Relaxed crystal structures

ZrTaCo2H6 (Amm2), relaxed in r2SCAN:
{"group": "Amm2", "cell": {"a": 4.292, "b": 3.418, "c": 10.137}, "sites": [["Zr", "2a", 0, 0, 0], ["Ta", "2b", 0.5, 0, 0.2697], ["Co", "2a", 0, 0, 0.7082], ["Co", "2b", 0.5, 0, 0.5641], ["H", "2a", 0, 0, 0.2154], ["H", "2b", 0.5, 0, 0.0673], ["H", "4c", 0.2586, 0, 0.4387], ["H", "4c", 0.2691, 0, 0.8193]]}

Ta2FeCo3Al2 (P-4m2), relaxed in r2SCAN:
{"group": "P-4m2", "cell": {"a": 4.178, "c": 5.908}, "sites": [["Fe", "1a", 0, 0, 0], ["Co", "1b", 0.5, 0.5, 0], ["Co", "1c", 0.5, 0.5, 0.5], ["Co", "1d", 0, 0, 0.5], ["Al", "2g", 0, 0.5, 0.25], ["Ta", "2g", 0, 0.5, 0.7527]]}

TiTaCo4Al2 (P4/mmm), relaxed in r2SCAN:
{"group": "P4/mmm", "cell": {"a": 4.149, "c": 5.863}, "sites": [["Ta", "1a", 0, 0, 0], ["Ti", "1d", 0.5, 0.5, 0.5], ["Al", "1b", 0, 0, 0.5], ["Al", "1c", 0.5, 0.5, 0], ["Co", "4i", 0, 0.5, 0.2514]]}

TaCoRhAl (F-43m), relaxed in r2SCAN:
{"group": "F-43m", "cell": {"a": 6.092}, "sites": [["Al", "4a", 0, 0, 0], ["Ta", "4b", 0.5, 0.5, 0.5], ["Co", "4c", 0.25, 0.25, 0.25], ["Rh", "4d", 0.75, 0.75, 0.75]]}

ScTaCo4Sn2 (P4/mmm), relaxed in r2SCAN:
{"group": "P4/mmm", "cell": {"a": 4.359, "c": 6.165}, "sites": [["Ta", "1a", 0, 0, 0], ["Sc", "1d", 0.5, 0.5, 0.5], ["Sn", "1b", 0, 0, 0.5], ["Sn", "1c", 0.5, 0.5, 0], ["Co", "4i", 0, 0.5, 0.2376]]}

TaMnCo4Al2 (R-3m), relaxed in r2SCAN:
{"group": "R-3m", "cell": {"a": 4.105, "c": 20.114}, "sites": [["Ta", "3a", 0, 0, 0], ["Mn", "3b", 0, 0, 0.5], ["Al", "6c", 0, 0, 0.2461], ["Co", "6c", 0, 0, 0.1243], ["Co", "6c", 0, 0, 0.3751]]}

TiTaCo4Al2 (R-3m), relaxed in r2SCAN:
{"group": "R-3m", "cell": {"a": 4.148, "c": 20.323}, "sites": [["Ta", "3a", 0, 0, 0], ["Ti", "3b", 0, 0, 0.5], ["Al", "6c", 0, 0, 0.2487], ["Co", "6c", 0, 0, 0.1251], ["Co", "6c", 0, 0, 0.3753]]}

HfTaCo4Al2 (R-3m), relaxed in r2SCAN:
{"group": "R-3m", "cell": {"a": 4.214, "c": 20.678}, "sites": [["Ta", "3a", 0, 0, 0], ["Hf", "3b", 0, 0, 0.5], ["Al", "6c", 0, 0, 0.2506], ["Co", "6c", 0, 0, 0.1225], ["Co", "6c", 0, 0, 0.373]]}
